Relaxed structures: amorphous Si53B47 oxynitride with 25% N

A learned potential made each cell by melting and quenching, and DFT then relaxed it at 0 K.

A cell of the glass, with its volume free (B19N15O46Si20), relaxed in r2SCAN+rVV10:
100
Lattice="10.6836 0 0 0 10.6836 0 0 0 10.6836" pbc="T T T"
B 6.292 4.476 0.138
O 6.535 3.144 0.306
Si 5.36 10.18 0.34
N 1.504 6.992 0.614
Si 3.065 6.379 0.848
O 8.12 8.714 0.752
O 10.549 2.653 0.895
O 5.971 5.246 1.236
O 3.001 4.965 1.619
O 3.796 7.621 1.66
O 10.559 9.575 1.655
Si 9.321 8.499 1.837
B 0.85 7.056 1.921
O 10.142 7.1 1.95
O 5.259 10.19 1.944
B 0.275 2.462 2.143
O 6.96 7.16 2.641
O 2.194 0.01 2.672
O 1.19 3.3 2.712
Si 5.96 5.905 2.692
Si 0.584 10.473 2.788
N 6.925 0.98 2.921
Si 2.513 4.164 2.93
B 6.153 10.496 2.936
N 10.523 1.323 3.028
O 3.788 3.172 3.201
N 1.668 7.044 3.203
Si 3.383 7.55 3.228
O 8.716 8.82 3.317
B 7.72 1.77 3.494
N 4.578 6.38 3.656
Si 7.288 8.255 3.818
O 6.3 9.51 3.921
O 4.186 0.979 4.026
O 6.241 4.858 3.971
Si 3.076 10.465 4.048
O 3.567 8.927 4.058
O 0.507 9.573 4.141
B 3.788 2.293 4.238
B 9.842 1.528 4.264
N 8.649 2.48 4.254
N 2.189 4.987 4.422
B 1.566 6.288 4.518
B 5.096 5.423 4.596
O 7.307 7.418 5.2
O 8.551 5.011 5.325
N 10.096 0.781 5.494
N 3.279 2.698 5.539
Si 8.039 3.506 5.492
N 2.311 0.139 5.597
Si 0.688 10.255 5.598
Si 3.066 4.379 5.765
O 4.568 5.037 5.773
N 1.23 6.786 5.875
O 6.572 3.032 6.011
Si 8.261 6.443 6.07
O 9.569 7.319 6.329
B 0.169 7.745 6.272
Si 3.211 1.299 6.531
O 0.414 9.055 6.64
O 7.478 0.755 6.682
O 4.811 0.938 6.73
Si 9.05 1.109 6.77
O 9.046 2.873 6.803
Si 6.19 1.738 6.981
O 2.33 4.918 7.101
B 1.577 6.086 7.126
O 7.485 5.969 7.385
B 10.203 3.519 7.454
O 0.54 2.659 7.603
O 10.143 4.816 7.699
O 2.576 1.577 7.99
O 9.673 0.51 8.103
O 5.34 7.149 8.299
O 6.182 2.247 8.507
B 1.534 2.301 8.526
N 1.058 6.466 8.459
Si 6.689 6.327 8.717
B 0.227 5.287 8.876
B 9.363 0.854 9.407
N 2.949 8.546 9.454
O 8.492 1.878 9.638
O 6.378 4.986 9.56
Si 4.496 7.728 9.578
O 7.636 7.235 9.681
Si 1.401 7.624 9.673
O 0.178 8.72 9.696
O 1.423 2.537 9.829
Si 6.902 1.971 9.938
N 0.121 4.597 10.033
B 2.842 9.885 10.024
B 0.373 9.992 10.143
O 3.963 6.287 10.203
O 10.008 0.182 10.348
O 1.64 10.479 10.309
O 3.946 10.603 10.375
O 6.477 0.541 10.514
B 0.438 3.36 10.484
B 7.181 8.187 10.547
N 5.766 8.612 10.451

A cell of the glass, with its volume free (B19N15O46Si20), relaxed in r2SCAN+rVV10:
100
Lattice="11.2819 0 0 0 11.2819 0 0 0 11.2819" pbc="T T T"
O 11.278 3.227 0.018
Si 0.434 1.676 0.239
N 7.309 4.533 0.208
Si 6.045 5.689 0.236
O 9.259 7.643 0.226
B 3.11 2.128 0.265
N 8.503 2.527 0.312
O 11.129 5.805 0.306
Si 10.846 7.381 0.391
O 2.8 5.382 0.485
B 3.179 9.58 0.487
N 4.254 1.334 0.58
O 1.923 1.755 0.91
B 8.438 3.884 0.855
O 3.554 8.28 0.899
B 9.002 1.381 1.038
N 10.412 0.943 1.139
Si 10.954 4.421 1.058
O 7.457 9.313 1.103
B 3.56 5.829 1.501
N 3.96 10.307 1.476
N 5.045 5.829 1.634
B 4.276 0.376 1.682
O 8.05 0.641 1.714
O 9.439 4.371 1.665
O 0.621 10.346 1.724
B 10.671 10.927 1.74
O 0.177 7.966 1.763
B 4.294 8.969 1.915
Si 8.111 10.365 2.131
O 0.705 4.34 2.314
O 9.7 10.125 2.305
B 0.637 9.093 2.372
O 3.057 6.343 2.694
O 4.733 0.822 2.891
N 5.041 8.371 2.993
Si 4.64 6.651 3.107
B 1.171 4.243 3.51
O 7.319 10.052 3.477
O 1.144 9.036 3.617
Si 6.135 9.157 4.072
Si 4.228 0.535 4.392
O 2.999 10.759 4.397
O 4.939 6.044 4.536
N 1.591 4.078 4.7
Si 1.569 10.065 4.812
O 5.413 10.5 4.911
O 6.755 8.147 5.148
N 0.491 11.273 5.184
N 4.219 1.762 5.41
B 0.691 1.161 5.682
B 4.423 2.957 5.926
O 4.345 8.713 5.912
B 1.238 3.658 5.964
O 1.813 9.009 6.042
Si 4.649 5.721 6.128
B 4.785 9.975 6.059
O 0.856 2.32 6.233
B 6.712 7.587 6.431
N 4.561 4.131 6.495
N 3.153 6.499 6.687
Si 3.012 8.184 6.737
O 5.915 6.559 6.797
N 1.041 4.531 7.137
O 4.69 10.755 7.126
O 7.527 8.154 7.364
O 8.848 10.476 7.585
O 8.995 1.553 7.702
B 11.144 4.121 7.742
Si 2 5.827 7.76
B 8.324 0.406 7.971
N 10.014 3.697 8.109
O 1.033 7.14 8.055
O 3.273 8.801 8.231
B 8.937 2.83 8.269
Si 8.534 9.024 8.259
O 9.916 8.195 8.39
Si 3.966 10.24 8.492
O 7.14 0.393 8.685
O 0.681 9.826 8.724
O 2.844 0.07 8.844
Si 0.184 8.279 8.849
O 7.825 3.209 8.983
O 2.629 5.284 9.143
O 5.147 10.019 9.54
Si 1.552 10.805 9.675
N 7.795 9.335 9.813
Si 6.633 10.622 9.817
O 0.641 0.76 10.181
O 5.839 2.435 10.425
Si 3.426 4.712 10.411
O 4.987 5.178 10.363
O 0.325 8.01 10.423
Si 7.3 3.105 10.484
O 3.133 3.124 10.6
O 2.281 9.938 10.849
O 6.318 0.228 11.138
B 5.477 1.338 11.129
O 6.681 7.147 11.135
Si 7.815 8.286 11.184

A cell of the glass, with its volume free (B19N15O46Si20), relaxed in r2SCAN+rVV10:
100
Lattice="11.3835 0 0 0 11.3835 0 0 0 11.3835" pbc="T T T"
Si 8.594 2.561 0.137
N 4.925 3.49 0.167
O 2.033 6.77 0.349
Si 1.702 2.066 0.473
O 7.175 1.982 0.72
O 1.973 9.949 0.703
O 2.645 0.809 0.795
Si 0.353 9.892 0.902
O 0.039 8.331 1.12
Si 7.506 10.648 1.051
B 2.781 10.915 1.24
Si 5.778 2.617 1.33
O 9.655 2.846 1.311
Si 1.143 7.247 1.592
O 1.424 2.861 1.84
O 4.893 1.494 2.037
O 0.269 6.057 2.174
O 3.704 10.586 2.199
O 0.102 10.774 2.236
N 8.751 11.083 2.151
N 6.449 10.758 2.406
O 6.198 3.647 2.51
O 2.169 7.78 2.729
Si 4.935 0.074 2.821
B 10.643 5.427 2.826
Si 9.86 2.934 2.929
O 9.365 5.926 2.881
Si 10.196 11.3 3.048
B 7.619 11.295 3.066
Si 1.284 3.582 3.308
B 7.262 4.008 3.261
N 10.998 4.143 3.341
O 8.356 3.232 3.455
N 10.524 1.512 3.553
N 2.561 4.631 3.634
B 8.229 6.231 3.598
N 7.181 5.302 3.894
B 3.607 5.257 4.021
N 8.036 7.578 4.05
B 2.204 8.219 4.012
O 7.747 0.636 4.182
O 4.907 0.281 4.401
O 1.237 2.426 4.483
N 4.708 6.021 4.457
O 10.049 10.484 4.451
B 0.141 1.638 4.646
O 1.105 8.783 4.602
B 4.566 7.464 4.67
O 3.378 8.114 4.709
B 6.115 5.611 4.829
B 7.037 8.275 4.844
O 5.689 8.228 4.955
B 8.902 8.208 5.021
O 10.145 7.829 5.367
B 7.638 0.445 5.515
O 7.909 9.038 5.647
B 5.119 0.094 5.778
O 11.334 0.943 5.804
Si 0.132 8.555 5.868
Si 10.227 11.136 5.98
O 6.445 5.627 6.15
N 6.458 0.311 6.304
N 8.693 0.255 6.505
N 4.041 11.063 6.576
O 11.021 9.88 6.684
O 0.937 7.595 6.891
B 3.81 10.001 7.229
B 7.475 0.007 7.347
Si 6.745 6.172 7.633
O 8.128 7.045 7.659
O 3.636 8.911 7.931
O 5.463 7.032 8.101
Si 0.714 7.387 8.48
O 10.647 6.655 8.64
O 7.442 11.073 8.643
O 6.992 4.966 8.696
Si 9.178 7.301 8.885
Si 4.809 8.268 8.911
O 10.705 11.376 8.871
O 1.906 6.53 9.131
O 9.398 8.896 9.097
O 0.615 8.855 9.2
O 5.923 9.36 9.159
Si 10.705 9.811 9.452
B 6.889 10.251 9.609
Si 7.566 5.244 10.206
O 8.527 6.547 10.173
O 3.997 7.772 10.209
Si 10.631 0.657 10.4
Si 2.921 6.563 10.41
O 9.24 1.465 10.537
N 3.84 5.157 10.561
O 8.324 3.937 10.726
O 2.48 3.072 10.855
N 7.284 10.298 10.938
O 0.404 1.605 11.003
B 3.599 3.786 10.992
B 5.15 4.871 11.114
N 10.737 10.449 11.06
O 6.293 5.602 11.152

A cell of the glass, with its volume free (B18N16O45Si21), relaxed in r2SCAN+rVV10:
100
Lattice="10.6286 0 0 0 10.6286 0 0 0 10.6286" pbc="T T T"
Si 5.822 1.408 0.151
Si 6.028 7.836 0.192
O 7.184 8.934 0.322
O 6.643 4.278 0.504
B 0.844 6.864 0.48
O 10.084 6.939 0.492
Si 3.378 2.713 0.616
B 2.016 0.206 0.825
O 7.168 0.816 0.768
B 1.757 4.843 0.861
O 2.349 1.527 0.962
N 4.966 2.43 1.233
B 9.501 3.152 1.232
O 2.802 4.073 1.273
N 1.263 5.984 1.589
O 5.839 7.042 1.586
O 9.536 4.461 1.748
O 1.35 10.185 1.797
Si 6.014 3.626 1.936
Si 10.165 5.949 1.883
O 9.258 2.038 1.957
O 7.219 3.105 2.801
O 5.294 4.622 2.986
Si 6.02 7.66 3.075
O 7.55 8.115 3.113
N 9.737 6.866 3.23
Si 8.234 1.922 3.29
O 5.033 8.886 3.437
Si 1.335 10.412 3.412
B 8.654 7.715 3.748
N 7.44 0.607 3.83
O 0.497 1.069 3.809
O 3.003 7.358 3.803
O 0.791 3.436 3.99
O 0.769 9.021 3.987
N 2.945 10.422 4.015
B 10.612 2.316 4.079
B 5.843 5.186 4.122
O 5.822 6.543 4.227
Si 3.636 8.826 4.273
O 3.083 2.28 4.401
O 9.306 2.483 4.4
B 3.62 0.993 4.52
O 2.831 5.047 4.52
B 2.383 6.357 4.526
Si 0.032 7.667 4.458
Si 2.181 3.562 4.807
N 9.123 8.197 5.035
Si 6.552 0.402 5.171
N 4.86 0.903 5.235
O 6.47 4.517 5.152
N 1.184 6.707 5.321
O 8.806 4.708 5.895
O 3.774 8.595 5.86
O 6.877 9.547 5.869
B 7.436 4.999 6.007
Si 8.431 9.244 6.177
B 5.195 1.701 6.376
O 1.811 3.497 6.409
O 9.299 10.62 6.351
O 0.277 1.674 6.517
N 6.57 1.465 6.677
B 1.011 6.868 6.748
B 9.679 1.172 6.899
O 4.368 2.526 7.136
B 0.977 2.684 7.121
N 7.339 5.834 7.219
Si 9.077 5.542 7.303
N 10.25 6.793 7.261
Si 3.598 8.007 7.331
O 4.739 6.875 7.56
N 2.009 7.38 7.673
O 8.607 8.542 7.663
O 8.907 1.858 7.833
B 9.83 8.002 7.92
Si 7.351 1.449 8.146
Si 6.004 6.141 8.247
O 3.783 9.306 8.291
O 0.832 2.85 8.458
Si 4.74 3.125 8.57
O 9.554 4.663 8.584
N 0.161 8.627 8.812
N 5.533 4.606 8.865
B 1.348 7.78 8.928
O 7.366 0.063 8.978
N 6.287 2.437 9.367
Si 10.61 3.776 9.447
O 3.536 2.872 9.611
O 6.476 6.927 9.572
B 10.225 9.465 9.751
Si 3.878 9.713 9.837
B 6.327 3.919 9.868
O 4.793 0.382 10.105
O 1.721 7.321 10.152
O 1.136 4.554 10.279
O 2.398 10.111 10.344
O 9.734 2.956 10.52
N 9.573 10.248 10.526
Si 7.922 10.287 10.488
O 4.554 8.481 10.606
